Relaxed structures from a DFT study of CN adsorbed on Ru(0001)

They can include metastable forms and reference structures, such as a clean host or a free molecule. Learned potentials proposed many of the starting structures, and made any amorphous part.

A slab (CNRu64), relaxed in rev-vdW-DF2 with the first 32 atoms held:
66
Lattice="10.8425 0 0 -5.4212 9.3898 0 0 0 22.5" pbc="T T F"
Ru 0 1.565 6
Ru 2.711 1.565 6
Ru 5.421 1.565 6
Ru 8.132 1.565 6
Ru -1.355 3.912 6
Ru 1.355 3.912 6
Ru 4.066 3.912 6
Ru 6.777 3.912 6
Ru -2.711 6.26 6
Ru 0 6.26 6
Ru 2.711 6.26 6
Ru 5.421 6.26 6
Ru -4.066 8.607 6
Ru -1.355 8.607 6
Ru 1.355 8.607 6
Ru 4.066 8.607 6
Ru 1.355 0.783 8.138
Ru 4.066 0.783 8.138
Ru 6.777 0.783 8.138
Ru 9.487 0.783 8.138
Ru 0 3.13 8.138
Ru 2.711 3.13 8.138
Ru 5.421 3.13 8.138
Ru 8.132 3.13 8.138
Ru -1.355 5.477 8.138
Ru 1.355 5.477 8.138
Ru 4.066 5.477 8.138
Ru 6.777 5.477 8.138
Ru -2.711 7.825 8.138
Ru 0 7.825 8.138
Ru 2.711 7.825 8.138
Ru 5.421 7.825 8.138
Ru 2.718 1.566 10.249
Ru 0.002 1.561 10.267
Ru 5.43 1.563 10.271
Ru 8.141 1.556 10.274
Ru -1.353 3.909 10.271
Ru 1.365 3.91 10.265
Ru 4.072 3.91 10.265
Ru 6.789 3.91 10.271
Ru -2.704 6.258 10.282
Ru 0.007 6.254 10.272
Ru 2.718 6.255 10.265
Ru 5.429 6.255 10.272
Ru -4.065 8.606 10.271
Ru -1.343 8.606 10.272
Ru 1.362 8.603 10.267
Ru 4.074 8.604 10.266
Ru 6.773 0.777 12.326
Ru 9.498 0.777 12.329
Ru -0.026 3.145 12.326
Ru 5.46 3.148 12.327
Ru 8.134 3.117 12.331
Ru -1.344 5.47 12.33
Ru 1.36 5.475 12.331
Ru 4.066 5.478 12.332
Ru 6.777 5.47 12.332
Ru -2.708 7.797 12.335
Ru 0.02 7.808 12.329
Ru 2.713 7.821 12.329
Ru 5.406 7.807 12.33
Ru 1.322 0.737 12.37
Ru 4.104 0.74 12.37
Ru 2.715 3.187 12.396
C 2.719 1.78 13.772
N 2.704 0.614 14.206

A slab (CNRu64), relaxed in rev-vdW-DF2 with the first 32 atoms held:
66
Lattice="10.8425 0 0 -5.4212 9.3898 0 0 0 22.5" pbc="T T F"
Ru 0 1.565 6
Ru 2.711 1.565 6
Ru 5.421 1.565 6
Ru 8.132 1.565 6
Ru -1.355 3.912 6
Ru 1.355 3.912 6
Ru 4.066 3.912 6
Ru 6.777 3.912 6
Ru -2.711 6.26 6
Ru 0 6.26 6
Ru 2.711 6.26 6
Ru 5.421 6.26 6
Ru -4.066 8.607 6
Ru -1.355 8.607 6
Ru 1.355 8.607 6
Ru 4.066 8.607 6
Ru 1.355 0.783 8.138
Ru 4.066 0.783 8.138
Ru 6.777 0.783 8.138
Ru 9.487 0.783 8.138
Ru 0 3.13 8.138
Ru 2.711 3.13 8.138
Ru 5.421 3.13 8.138
Ru 8.132 3.13 8.138
Ru -1.355 5.477 8.138
Ru 1.355 5.477 8.138
Ru 4.066 5.477 8.138
Ru 6.777 5.477 8.138
Ru -2.711 7.825 8.138
Ru 0 7.825 8.138
Ru 2.711 7.825 8.138
Ru 5.421 7.825 8.138
Ru 8.139 1.566 10.249
Ru 0.009 1.563 10.271
Ru 2.72 1.556 10.274
Ru 5.423 1.561 10.267
Ru -1.349 3.91 10.265
Ru 1.368 3.91 10.271
Ru 4.068 3.909 10.271
Ru 6.786 3.91 10.265
Ru -2.703 6.254 10.265
Ru 0.008 6.255 10.272
Ru 2.717 6.258 10.282
Ru 5.428 6.254 10.272
Ru -4.059 8.603 10.267
Ru -1.347 8.603 10.266
Ru 1.356 8.606 10.271
Ru 4.078 8.606 10.273
Ru 1.351 0.777 12.326
Ru 4.077 0.777 12.329
Ru 0.039 3.148 12.327
Ru 2.713 3.117 12.331
Ru 5.395 3.145 12.326
Ru -1.355 5.478 12.332
Ru 1.355 5.47 12.332
Ru 4.077 5.47 12.33
Ru 6.781 5.475 12.331
Ru -2.708 7.821 12.329
Ru -0.015 7.807 12.33
Ru 2.713 7.797 12.335
Ru 5.441 7.808 12.329
Ru 6.742 0.736 12.37
Ru 9.526 0.74 12.37
Ru 8.136 3.186 12.396
C 8.139 1.78 13.772
N 8.123 0.614 14.206

A slab (CNRu64), relaxed in rev-vdW-DF2 with the first 32 atoms held:
66
Lattice="10.8425 0 0 -5.4212 9.3898 0 0 0 22.5" pbc="T T F"
Ru 0 1.565 6
Ru 2.711 1.565 6
Ru 5.421 1.565 6
Ru 8.132 1.565 6
Ru -1.355 3.912 6
Ru 1.355 3.912 6
Ru 4.066 3.912 6
Ru 6.777 3.912 6
Ru -2.711 6.26 6
Ru 0 6.26 6
Ru 2.711 6.26 6
Ru 5.421 6.26 6
Ru -4.066 8.607 6
Ru -1.355 8.607 6
Ru 1.355 8.607 6
Ru 4.066 8.607 6
Ru 1.355 0.783 8.138
Ru 4.066 0.783 8.138
Ru 6.777 0.783 8.138
Ru 9.487 0.783 8.138
Ru 0 3.13 8.138
Ru 2.711 3.13 8.138
Ru 5.421 3.13 8.138
Ru 8.132 3.13 8.138
Ru -1.355 5.477 8.138
Ru 1.355 5.477 8.138
Ru 4.066 5.477 8.138
Ru 6.777 5.477 8.138
Ru -2.711 7.825 8.138
Ru 0 7.825 8.138
Ru 2.711 7.825 8.138
Ru 5.421 7.825 8.138
Ru 4.072 8.583 10.24
Ru 0.01 1.554 10.272
Ru 2.713 1.563 10.272
Ru 5.433 1.563 10.273
Ru 8.136 1.554 10.274
Ru -1.349 3.914 10.257
Ru 1.371 3.913 10.268
Ru 4.074 3.904 10.275
Ru 6.774 3.913 10.266
Ru -2.7 6.254 10.274
Ru 0.005 6.254 10.273
Ru 2.711 6.257 10.272
Ru 5.434 6.257 10.274
Ru -4.064 8.609 10.271
Ru -1.348 8.606 10.265
Ru 1.368 8.609 10.271
Ru 1.395 0.766 12.338
Ru 4.067 0.784 12.331
Ru 6.742 0.763 12.341
Ru 2.722 3.131 12.329
Ru 5.417 3.132 12.328
Ru -1.35 5.505 12.338
Ru 1.372 5.495 12.328
Ru 4.07 5.479 12.331
Ru 6.768 5.495 12.328
Ru -2.712 7.837 12.327
Ru 0.005 7.836 12.328
Ru 2.713 7.819 12.328
Ru 5.426 7.821 12.327
Ru 9.49 0.745 12.381
Ru 0 3.168 12.356
Ru 8.14 3.168 12.357
C 9.487 2.075 13.838
N -1.348 3.228 14.272

A slab (CNRu64), relaxed in rev-vdW-DF2 with the first 32 atoms held:
66
Lattice="10.8425 0 0 -5.4212 9.3898 0 0 0 22.5" pbc="T T F"
Ru 0 1.565 6
Ru 2.711 1.565 6
Ru 5.421 1.565 6
Ru 8.132 1.565 6
Ru -1.355 3.912 6
Ru 1.355 3.912 6
Ru 4.066 3.912 6
Ru 6.777 3.912 6
Ru -2.711 6.26 6
Ru 0 6.26 6
Ru 2.711 6.26 6
Ru 5.421 6.26 6
Ru -4.066 8.607 6
Ru -1.355 8.607 6
Ru 1.355 8.607 6
Ru 4.066 8.607 6
Ru 1.355 0.783 8.138
Ru 4.066 0.783 8.138
Ru 6.777 0.783 8.138
Ru 9.487 0.783 8.138
Ru 0 3.13 8.138
Ru 2.711 3.13 8.138
Ru 5.421 3.13 8.138
Ru 8.132 3.13 8.138
Ru -1.355 5.477 8.138
Ru 1.355 5.477 8.138
Ru 4.066 5.477 8.138
Ru 6.777 5.477 8.138
Ru -2.711 7.825 8.138
Ru 0 7.825 8.138
Ru 2.711 7.825 8.138
Ru 5.421 7.825 8.138
Ru 0.024 1.573 10.24
Ru 2.72 1.556 10.274
Ru 5.42 1.567 10.266
Ru 8.143 1.567 10.274
Ru -1.351 3.901 10.271
Ru 1.358 3.913 10.272
Ru 4.077 3.91 10.275
Ru 6.785 3.903 10.273
Ru 2.717 6.246 10.268
Ru -2.705 6.254 10.265
Ru 0.008 6.259 10.273
Ru 5.424 6.259 10.272
Ru -4.066 8.604 10.271
Ru -1.345 8.601 10.274
Ru 1.357 8.601 10.258
Ru 4.08 8.604 10.272
Ru 1.361 0.781 12.326
Ru 4.047 0.782 12.328
Ru 0.006 3.13 12.328
Ru 2.712 3.126 12.331
Ru 5.418 3.133 12.328
Ru 8.132 3.17 12.341
Ru -1.363 5.468 12.328
Ru 1.348 5.455 12.328
Ru 4.071 5.467 12.329
Ru 6.776 5.476 12.331
Ru -2.722 7.82 12.327
Ru -0.021 7.807 12.338
Ru 5.455 7.8 12.338
Ru 6.747 0.757 12.357
Ru 9.523 0.799 12.38
Ru 2.678 7.807 12.356
C 8.367 0.137 13.836
N 1.95 8.948 14.272

A slab (CNRu64), relaxed in rev-vdW-DF2 with the first 32 atoms held:
66
Lattice="10.8425 0 0 -5.4212 9.3898 0 0 0 22.5" pbc="T T F"
Ru 0 1.565 6
Ru 2.711 1.565 6
Ru 5.421 1.565 6
Ru 8.132 1.565 6
Ru -1.355 3.912 6
Ru 1.355 3.912 6
Ru 4.066 3.912 6
Ru 6.777 3.912 6
Ru -2.711 6.26 6
Ru 0 6.26 6
Ru 2.711 6.26 6
Ru 5.421 6.26 6
Ru -4.066 8.607 6
Ru -1.355 8.607 6
Ru 1.355 8.607 6
Ru 4.066 8.607 6
Ru 1.355 0.783 8.138
Ru 4.066 0.783 8.138
Ru 6.777 0.783 8.138
Ru 9.487 0.783 8.138
Ru 0 3.13 8.138
Ru 2.711 3.13 8.138
Ru 5.421 3.13 8.138
Ru 8.132 3.13 8.138
Ru -1.355 5.477 8.138
Ru 1.355 5.477 8.138
Ru 4.066 5.477 8.138
Ru 6.777 5.477 8.138
Ru -2.711 7.825 8.138
Ru 0 7.825 8.138
Ru 2.711 7.825 8.138
Ru 5.421 7.825 8.138
Ru 6.789 3.906 10.248
Ru 0.006 1.562 10.266
Ru 2.717 1.561 10.267
Ru 5.424 1.557 10.27
Ru 8.139 1.561 10.266
Ru -1.348 3.908 10.266
Ru 1.363 3.909 10.273
Ru 4.072 3.901 10.271
Ru -2.702 6.261 10.27
Ru 0.011 6.258 10.271
Ru 2.719 6.255 10.282
Ru 5.435 6.26 10.271
Ru -4.06 8.604 10.267
Ru -1.353 8.606 10.274
Ru 1.362 8.599 10.271
Ru 4.072 8.602 10.273
Ru 6.777 0.74 12.327
Ru 1.354 0.783 12.33
Ru 4.067 0.786 12.329
Ru 9.491 0.781 12.33
Ru 0.003 3.128 12.33
Ru 2.695 3.121 12.33
Ru -1.319 5.498 12.327
Ru 1.351 5.47 12.331
Ru 4.049 5.487 12.332
Ru -2.713 7.822 12.329
Ru -0.001 7.826 12.33
Ru 2.715 7.832 12.331
Ru 5.422 7.843 12.33
Ru 5.375 3.121 12.366
Ru 8.185 3.099 12.392
Ru 6.761 5.522 12.366
C 6.971 3.801 13.774
N 5.967 4.381 14.221
